Relaxed structures from a DFT study of interstitial Co in Al2O3 (R-3c)

They can include metastable forms and reference structures, such as a clean host or a free molecule. Learned potentials proposed many of the starting structures, and made any amorphous part.

A periodic cell (Al76CoO114, charge +1, net moment 2 μB), relaxed in r2SCAN:
191
Lattice="4.7594 10.9914 -4.332 7.1392 -9.6175 -4.332 -11.8986 -1.3739 -4.332" pbc="T T T"
O -0.724 -1.484 -11.911
O 1.651 0.113 -11.911
O -0.922 1.373 -11.912
Al 0.002 0.001 -11.069
Al 0.001 -2.746 -10.587
Al -2.376 1.376 -10.586
Al 2.362 1.386 -10.585
O 0.916 -4.125 -9.75
O -1.652 5.382 -9.753
O -1.65 -5.387 -9.746
O -3.833 -4.13 -9.726
O -1.646 -2.863 -9.746
O 3.09 -2.863 -9.745
O -4.027 -1.254 -9.726
O 0.726 -1.261 -9.746
O 5.432 -1.289 -9.701
O -1.456 0.001 -9.748
O 3.288 0.008 -9.747
O -4.029 1.265 -9.746
O 0.723 1.265 -9.744
O 5.486 1.253 -9.747
O -1.652 2.859 -9.746
O 3.107 2.86 -9.745
O -3.839 4.122 -9.747
O 0.92 4.124 -9.741
Al -4.765 -5.512 -8.908
Al 0.002 -5.497 -8.907
Al -2.364 -1.37 -8.908
Al 2.369 -1.374 -8.902
Al -0.003 2.746 -8.904
Al -4.761 2.751 -8.907
Al 4.758 2.753 -8.905
Al -2.402 6.854 -8.917
Al 7.139 -1.374 -8.651
Al -4.759 -8.247 -8.42
Al -2.369 -4.135 -8.419
Al 2.376 -4.12 -8.423
Al -4.755 0.016 -8.419
Al 0.002 0.002 -8.42
Al 4.735 0.011 -8.41
Al 9.54 0.015 -8.41
Al -2.385 4.113 -8.426
Al 2.38 4.116 -8.422
Al -4.765 8.245 -8.422
O -0.934 -9.603 -7.582
O -3.114 -8.352 -7.577
O -5.491 -6.761 -7.581
O -0.729 -6.756 -7.581
O -3.303 -5.502 -7.581
O 1.457 -5.49 -7.583
O -5.493 -4.242 -7.601
O -0.727 -4.235 -7.579
O 4.032 -4.231 -7.586
O -3.1 -2.636 -7.601
O 1.65 -2.636 -7.581
O -5.687 -1.366 -7.601
O -0.919 -1.374 -7.581
O 3.835 -1.374 -7.574
O -3.104 -0.109 -7.581
O 1.651 -0.111 -7.58
O -5.489 1.488 -7.579
O -0.73 1.479 -7.577
O 4.026 1.49 -7.579
O 8.79 1.487 -7.574
O -3.304 2.747 -7.581
O 1.456 2.748 -7.579
O 6.218 2.745 -7.586
O -5.493 4.007 -7.583
O -0.736 3.993 -7.582
O 4.031 4.009 -7.582
O 8.79 4.01 -7.581
O -7.871 5.607 -7.586
O -3.122 5.599 -7.581
O 1.653 5.616 -7.58
O -0.927 6.808 -7.626
O -5.683 6.869 -7.582
O -3.102 8.125 -7.58
O 6.42 -2.655 -7.534
O 8.607 -1.357 -7.534
O 6.389 -0.111 -7.534
Al -4.76 -2.748 -6.855
Al -7.144 -6.872 -6.741
Al -2.378 -6.87 -6.74
Al 2.381 -6.849 -6.742
Al 0.003 -2.75 -6.741
Al 4.744 -2.755 -6.728
Al 9.532 -2.757 -6.728
Al -7.14 1.378 -6.741
Al -2.381 1.376 -6.74
Al 2.377 1.375 -6.737
Al 7.14 1.39 -6.728
Al 0.006 5.441 -6.743
Al -4.779 5.487 -6.742
Al 4.776 5.484 -6.742
Al -2.431 9.639 -6.743
Co -0.001 8.243 -6.497
Al 2.373 -9.563 -6.252
Al -4.761 -5.512 -6.268
Al 0.002 -5.497 -6.258
Al 4.76 -5.498 -6.255
Al -7.153 -1.365 -6.268
Al -2.366 -1.367 -6.268
Al 2.375 -1.372 -6.254
Al -9.519 2.743 -6.254
Al -0.002 2.727 -6.253
Al 4.757 2.748 -6.255
Al -4.76 2.75 -6.258
Al -2.424 6.837 -6.252
Al 2.43 6.848 -6.252
Al 7.137 6.868 -6.258
Al 7.139 -1.374 -6.14
O -4.01 -4.011 -5.461
O -6.229 -2.766 -5.461
O -4.041 -1.467 -5.461
O 3.114 -8.115 -5.413
O 0.923 -6.87 -5.416
O 5.683 -6.869 -5.414
O -1.647 -5.612 -5.416
O 3.108 -5.602 -5.418
O 7.867 -5.61 -5.416
O -8.796 -4.012 -5.416
O 0.728 -4.012 -5.415
O 5.482 -4.013 -5.414
O -1.456 -2.748 -5.422
O 3.298 -2.748 -5.414
O -8.788 -1.486 -5.409
O 0.729 -1.486 -5.414
O 5.478 -1.486 -5.394
O -6.412 0.113 -5.421
O -1.653 0.109 -5.409
O 3.106 0.113 -5.416
O -8.597 1.374 -5.414
O -3.836 1.379 -5.416
O 0.922 1.368 -5.412
O 5.681 1.38 -5.414
O -6.41 2.637 -5.415
O -1.652 2.635 -5.413
O 3.108 2.634 -5.414
O -4.032 4.234 -5.417
O 0.728 4.218 -5.415
O 5.493 4.23 -5.418
O -1.449 5.498 -5.415
O 3.313 5.481 -5.413
O 0.779 6.723 -5.369
O 5.487 6.757 -5.417
O 3.101 8.361 -5.415
O 0.926 9.679 -5.369
Al 4.764 -8.235 -4.57
Al -2.356 -4.133 -4.585
Al 2.377 -4.124 -4.575
Al -9.519 0.003 -4.572
Al -4.762 0.026 -4.585
Al 0.002 -0.002 -4.572
Al 4.747 0.012 -4.576
Al -2.384 4.118 -4.573
Al 2.384 4.113 -4.57
Al 4.764 8.242 -4.573
Al -4.76 -2.748 -4.344
Al 2.382 -6.868 -4.091
Al 4.742 -2.752 -4.087
Al 0.009 -2.748 -4.094
Al -7.144 1.382 -4.094
Al -2.376 1.377 -4.09
Al 2.376 1.375 -4.088
Al 0.002 5.469 -4.078
Al 4.759 5.492 -4.091
O 1.655 -5.387 -3.251
O -3.054 -2.833 -3.294
O -5.54 -1.228 -3.294
O -0.909 -4.13 -3.249
O 3.835 -4.123 -3.247
O 1.652 -2.861 -3.249
O -0.711 -1.259 -3.25
O 4.025 -1.259 -3.249
O -3.311 -0.003 -3.248
O 1.462 0.003 -3.245
O -5.489 1.277 -3.249
O -0.729 1.261 -3.247
O 4.028 1.265 -3.249
O -3.109 2.86 -3.25
O 1.649 2.859 -3.248
O -0.924 4.116 -3.247
O 3.837 4.121 -3.249
O 1.651 5.382 -3.242
Al 2.378 -1.376 -2.409
Al -2.336 -1.341 -2.411
Al 0 2.745 -2.405
Al 0.018 0.008 -1.921
O 0.923 -1.374 -1.081
O -1.638 -0.104 -1.083
O 0.733 1.488 -1.08
